Relaxed crystal structures

Mn2CoNi2 (I4/mmm), relaxed in r2SCAN:
{"group": "I4/mmm", "cell": {"a": 2.858, "c": 14.476}, "sites": [["Co", "2a", 0, 0, 0], ["Mn", "4e", 0, 0, 0.4018], ["Ni", "4e", 0, 0, 0.2001]]}
